Relaxed structures: Fm-3m GeTe(100) on I213 Hg3S2Cl2(100)

5 cells of GeTe(100) on 1 of Hg3S2Cl2(100), with [031] along [001]; the film is strained by −4.5% and −4.5% in the plane and −0.3% along its normal. The learned potential PET-MAD placed the film on the substrate, for up to three pairs of terminations. DFT then relaxed up to 6 Å on each side of the interface, with the rest of the substrate held and the rest of the film rigid, and the same atoms of each slab alone.

The interface (20 Cl, 40 Ge, 30 Hg, 20 S and 40 Te atoms), relaxed in r2SCAN+rVV10:
150
Lattice="8.9731 0 0 0 8.9731 0 0 0 57.6" pbc="T T F"
S 4.592 0.156 6.642
S 4.634 4.394 6.585
Hg 2.245 4.48 6.618
S 8.828 4.58 6.588
S 8.874 8.822 6.627
Hg 2.245 0 6.747
Hg 8.64 2.159 6.777
Hg 4.815 6.817 6.779
Cl 2.144 2.444 8.804
Cl 2.34 6.532 8.808
Hg 4.575 3.957 9.013
Hg 8.89 5.017 9.014
Cl 6.85 2.377 9.074
Cl 6.606 6.593 9.081
Hg 6.73 8.972 10.745
S 4.328 0.159 11.075
S 0.159 8.814 11.075
Hg 0.484 2.243 11.234
Hg 4.003 6.73 11.234
S 4.328 4.328 11.393
S 0.159 4.645 11.393
Hg 6.73 4.487 11.718
Cl 6.836 2.138 13.372
Cl 6.624 6.836 13.372
Hg 4.487 0.484 13.477
Hg 0 8.489 13.477
Cl 2.138 2.138 13.583
Cl 2.349 6.836 13.583
Hg 2.243 4.487 15.237
S 4.645 4.328 15.562
S 8.814 4.645 15.562
Hg 8.489 2.243 15.721
Hg 4.97 6.73 15.721
S 4.645 0.159 15.88
S 8.814 8.814 15.88
Hg 2.243 0 16.204
Cl 2.138 2.349 17.858
Cl 2.349 6.624 17.858
Hg 4.487 4.003 17.964
Hg 0 4.97 17.964
Cl 6.836 2.349 18.07
Cl 6.624 6.624 18.07
Hg 6.73 0 19.724
S 4.328 0.159 20.049
S 0.159 8.814 20.049
Hg 0.484 2.243 20.207
Hg 4.003 6.73 20.207
S 4.328 4.328 20.366
S 0.159 4.645 20.366
Hg 6.73 4.487 20.691
Cl 6.635 6.86 22.327
Hg 4.51 0.547 22.41
Cl 6.918 2.141 22.378
Hg 0.017 8.468 22.441
Cl 2.089 2.157 22.59
Cl 2.344 6.813 22.616
Hg 2.278 4.447 24.49
S 4.636 4.344 24.611
Hg 4.978 6.766 24.616
Hg 8.652 2.216 24.746
S 8.883 4.585 24.731
S 4.638 0.241 24.788
S 8.876 8.787 24.858
Hg 2.28 0.022 25.015
Cl 6.653 6.642 26.63
Hg 4.99 4.144 27.136
Hg 8.969 5.236 27.213
Cl 6.948 0.963 27.426
Cl 1.747 2.226 27.395
Cl 3.145 7.289 27.436
Ge 6.987 0.489 29.654
Ge 1.614 2.171 29.747
Ge 5.195 4.001 29.682
Ge 8.863 5.736 29.71
Ge 3.383 7.543 29.766
Te 6.112 6.681 29.942
Te 0.689 8.464 29.929
Te 4.292 1.304 29.981
Te 7.882 3.127 30.086
Te 2.522 4.863 30.11
Ge 4.295 1.308 32.747
Ge 6.08 6.685 32.694
Ge 0.689 8.47 32.711
Ge 7.875 3.102 32.838
Ge 2.493 4.882 32.859
Te 6.974 0.396 33.098
Te 1.588 2.185 33.11
Te 5.178 3.995 33.138
Te 8.766 5.788 33.125
Te 3.39 7.586 33.097
Ge 6.97 0.409 36.086
Te 4.278 1.307 36.086
Ge 1.587 2.204 36.086
Te 7.868 3.101 36.086
Ge 5.176 3.999 36.086
Te 2.484 4.896 36.086
Ge 8.765 5.793 36.086
Te 6.073 6.691 36.086
Ge 3.381 7.588 36.086
Te 0.689 8.485 36.086
Te 6.97 0.409 39.049
Ge 4.278 1.307 39.049
Te 1.587 2.204 39.049
Ge 7.868 3.101 39.049
Te 5.176 3.999 39.049
Ge 2.484 4.896 39.049
Te 8.765 5.793 39.049
Ge 6.073 6.691 39.049
Te 3.381 7.588 39.049
Ge 0.689 8.485 39.049
Ge 6.97 0.409 42.011
Te 4.278 1.307 42.011
Ge 1.587 2.204 42.011
Te 7.868 3.101 42.011
Ge 5.176 3.999 42.011
Te 2.484 4.896 42.011
Ge 8.765 5.793 42.011
Te 6.073 6.691 42.011
Ge 3.381 7.588 42.011
Te 0.689 8.485 42.011
Te 6.97 0.409 44.974
Ge 4.278 1.307 44.974
Te 1.587 2.204 44.974
Ge 7.868 3.101 44.974
Te 5.176 3.999 44.974
Ge 2.484 4.896 44.974
Te 8.765 5.793 44.974
Ge 6.073 6.691 44.974
Te 3.381 7.588 44.974
Ge 0.689 8.485 44.974
Te 4.296 1.277 47.948
Te 7.885 3.071 47.948
Te 2.501 4.866 47.948
Te 6.09 6.661 47.948
Te 0.706 8.455 47.948
Ge 6.955 0.428 48.108
Ge 1.571 2.223 48.108
Ge 5.16 4.018 48.108
Ge 8.749 5.812 48.108
Ge 3.365 7.607 48.108
Ge 4.237 1.388 50.727
Ge 7.827 3.182 50.727
Ge 2.443 4.977 50.727
Ge 6.032 6.771 50.727
Ge 0.648 8.566 50.727
Te 7 0.353 50.994
Te 1.616 2.147 50.994
Te 5.205 3.942 50.994
Te 8.795 5.737 50.994
Te 3.411 7.531 50.994

The strained slab of Fm-3m GeTe(100) alone (40 Ge and 40 Te atoms), relaxed in r2SCAN+rVV10:
80
Lattice="8.9731 0 0 0 8.9731 0 0 0 34.56" pbc="T T F"
Te 4.317 1.318 6.78
Te 7.905 3.115 6.78
Te 2.521 4.911 6.78
Te 6.109 6.705 6.78
Te 0.726 8.499 6.78
Ge 7.003 0.441 7.089
Ge 1.619 2.236 7.09
Ge 5.207 4.03 7.09
Ge 8.796 5.825 7.089
Ge 3.412 7.619 7.088
Ge 4.317 1.332 9.682
Ge 7.905 3.125 9.682
Ge 2.522 4.92 9.682
Ge 6.111 6.715 9.682
Ge 0.726 8.509 9.682
Te 7.012 0.426 9.851
Te 1.628 2.22 9.852
Te 5.218 4.015 9.852
Te 8.807 5.809 9.851
Te 3.423 7.604 9.851
Ge 7.003 0.43 12.836
Te 4.311 1.327 12.836
Ge 1.619 2.224 12.836
Te 7.901 3.122 12.836
Ge 5.209 4.019 12.836
Te 2.517 4.917 12.836
Ge 8.798 5.814 12.836
Te 6.106 6.711 12.836
Ge 3.414 7.608 12.836
Te 0.722 8.506 12.836
Te 7.003 0.43 15.799
Ge 4.311 1.327 15.799
Te 1.619 2.224 15.799
Ge 7.901 3.122 15.799
Te 5.209 4.019 15.799
Ge 2.517 4.917 15.799
Te 8.798 5.814 15.799
Ge 6.106 6.711 15.799
Te 3.414 7.608 15.799
Ge 0.722 8.506 15.799
Ge 7.003 0.43 18.762
Te 4.311 1.327 18.762
Ge 1.619 2.224 18.762
Te 7.901 3.122 18.762
Ge 5.209 4.019 18.762
Te 2.517 4.917 18.762
Ge 8.798 5.814 18.762
Te 6.106 6.711 18.762
Ge 3.414 7.608 18.762
Te 0.722 8.506 18.762
Te 7.003 0.43 21.725
Ge 4.311 1.327 21.725
Te 1.619 2.224 21.725
Ge 7.901 3.122 21.725
Te 5.209 4.019 21.725
Ge 2.517 4.917 21.725
Te 8.798 5.814 21.725
Ge 6.106 6.711 21.725
Te 3.414 7.608 21.725
Ge 0.722 8.506 21.725
Te 4.329 1.297 24.699
Te 7.918 3.092 24.699
Te 2.534 4.886 24.699
Te 6.123 6.681 24.699
Te 0.739 8.476 24.699
Ge 6.987 0.449 24.858
Ge 1.603 2.244 24.858
Ge 5.193 4.038 24.858
Ge 8.782 5.833 24.858
Ge 3.398 7.627 24.858
Ge 4.27 1.408 27.478
Ge 7.86 3.203 27.478
Ge 2.476 4.997 27.478
Ge 6.065 6.792 27.478
Ge 0.681 8.587 27.478
Te 7.033 0.373 27.744
Te 1.649 2.168 27.744
Te 5.238 3.963 27.744
Te 8.828 5.757 27.744
Te 3.444 7.552 27.744

The interface (20 Cl, 40 Ge, 30 Hg, 20 S and 40 Te atoms), relaxed in r2SCAN+rVV10:
150
Lattice="8.9731 0 0 0 8.9731 0 0 0 60.48" pbc="T T F"
Cl 2.184 2.167 7.844
Cl 2.663 6.208 8.06
Cl 7.026 6.639 8.215
Cl 6.431 2.483 8.524
Hg 0.351 6.099 8.645
Hg 3.851 3.179 9.154
Hg 6.71 0.138 9.932
S 4.303 0.095 10.326
Hg 0.505 2.275 10.345
S 0.14 8.861 10.286
Hg 4.116 6.69 10.598
S 0.291 4.597 10.805
Hg 6.897 4.441 10.983
S 4.5 4.388 11.116
Cl 6.867 2.016 12.609
Cl 6.644 6.919 12.634
Hg 4.47 0.482 12.734
Hg 8.966 8.519 12.714
Cl 2.138 2.138 12.832
Cl 2.349 6.836 12.832
Hg 2.243 4.487 14.486
S 4.645 4.328 14.811
S 8.814 4.645 14.811
Hg 8.489 2.243 14.97
Hg 4.97 6.73 14.97
S 4.645 0.159 15.129
S 8.814 8.814 15.129
Hg 2.243 0 15.454
Cl 2.138 2.349 17.107
Cl 2.349 6.624 17.107
Hg 4.487 4.003 17.213
Hg 0 4.97 17.213
Cl 6.836 2.349 17.319
Cl 6.624 6.624 17.319
Hg 6.73 0 18.973
S 4.328 0.159 19.298
S 0.159 8.814 19.298
Hg 0.484 2.243 19.456
Hg 4.003 6.73 19.456
S 4.328 4.328 19.615
S 0.159 4.645 19.615
Hg 6.73 4.487 19.94
Cl 6.836 2.138 21.594
Cl 6.624 6.836 21.594
Hg 4.487 0.484 21.7
Hg 0 8.489 21.7
Cl 2.138 2.138 21.805
Cl 2.349 6.836 21.805
Hg 2.243 4.487 23.459
S 4.645 4.328 23.784
S 8.814 4.645 23.784
Hg 8.489 2.243 23.943
Hg 4.97 6.73 23.943
S 4.658 0.156 24.082
S 8.797 8.826 24.087
Hg 2.243 0.007 24.425
Cl 2.397 6.73 26.019
Cl 2.049 2.224 26.085
Hg 4.357 4.075 26.147
Hg 0.029 4.971 26.183
Cl 6.857 2.345 26.512
Cl 6.571 6.736 26.468
Hg 6.744 0 28.256
S 4.317 0.111 28.364
Hg 4.086 6.695 28.387
Hg 0.53 2.342 28.499
S 4.067 4.326 28.479
S 0.355 4.735 28.514
S 0.118 8.925 28.846
Hg 6.605 3.506 29.109
Ge 3.642 1.315 30.41
Ge 8.785 8.852 31.309
Ge 7.024 3.404 31.65
Te 7.825 6.224 31.635
Te 2.462 8.06 31.567
Te 6.003 0.819 31.753
Te 0.708 2.617 31.836
Te 4.231 4.346 31.898
Ge 1.603 5.202 31.933
Ge 5.159 6.938 31.934
Ge 2.385 8.126 34.423
Ge 7.812 6.282 34.459
Ge 5.987 0.904 34.569
Ge 0.631 2.633 34.613
Ge 4.25 4.409 34.631
Te 1.515 5.396 34.749
Te 5.087 7.172 34.731
Te 8.672 8.968 34.801
Te 3.301 1.785 34.858
Te 6.915 3.591 34.856
Te 5.999 0.88 37.779
Ge 3.307 1.777 37.779
Te 0.615 2.675 37.779
Ge 6.896 3.572 37.779
Te 4.204 4.469 37.779
Ge 1.512 5.367 37.779
Te 7.794 6.264 37.779
Ge 5.102 7.161 37.779
Te 2.41 8.059 37.779
Ge 8.691 8.956 37.779
Ge 5.999 0.88 40.742
Te 3.307 1.777 40.742
Ge 0.615 2.675 40.742
Te 6.896 3.572 40.742
Ge 4.204 4.469 40.742
Te 1.512 5.367 40.742
Ge 7.794 6.264 40.742
Te 5.102 7.161 40.742
Ge 2.41 8.059 40.742
Te 8.691 8.956 40.742
Te 5.999 0.88 43.705
Ge 3.307 1.777 43.705
Te 0.615 2.675 43.705
Ge 6.896 3.572 43.705
Te 4.204 4.469 43.705
Ge 1.512 5.367 43.705
Te 7.794 6.264 43.705
Ge 5.102 7.161 43.705
Te 2.41 8.059 43.705
Ge 8.691 8.956 43.705
Ge 5.999 0.88 46.667
Te 3.307 1.777 46.667
Ge 0.615 2.675 46.667
Te 6.896 3.572 46.667
Ge 4.204 4.469 46.667
Te 1.512 5.367 46.667
Ge 7.794 6.264 46.667
Te 5.102 7.161 46.667
Ge 2.41 8.059 46.667
Te 8.691 8.956 46.667
Te 6.016 0.85 49.642
Te 0.632 2.645 49.642
Te 4.222 4.439 49.642
Te 7.811 6.234 49.642
Te 2.427 8.029 49.642
Ge 8.675 0.002 49.801
Ge 3.291 1.796 49.801
Ge 6.88 3.591 49.801
Ge 1.497 5.386 49.801
Ge 5.086 7.18 49.801
Ge 5.958 0.961 52.421
Ge 0.574 2.756 52.421
Ge 4.163 4.55 52.421
Ge 7.753 6.345 52.421
Ge 2.369 8.139 52.421
Te 3.337 1.721 52.687
Te 6.926 3.515 52.687
Te 1.542 5.31 52.687
Te 5.131 7.105 52.687
Te 8.721 8.899 52.687
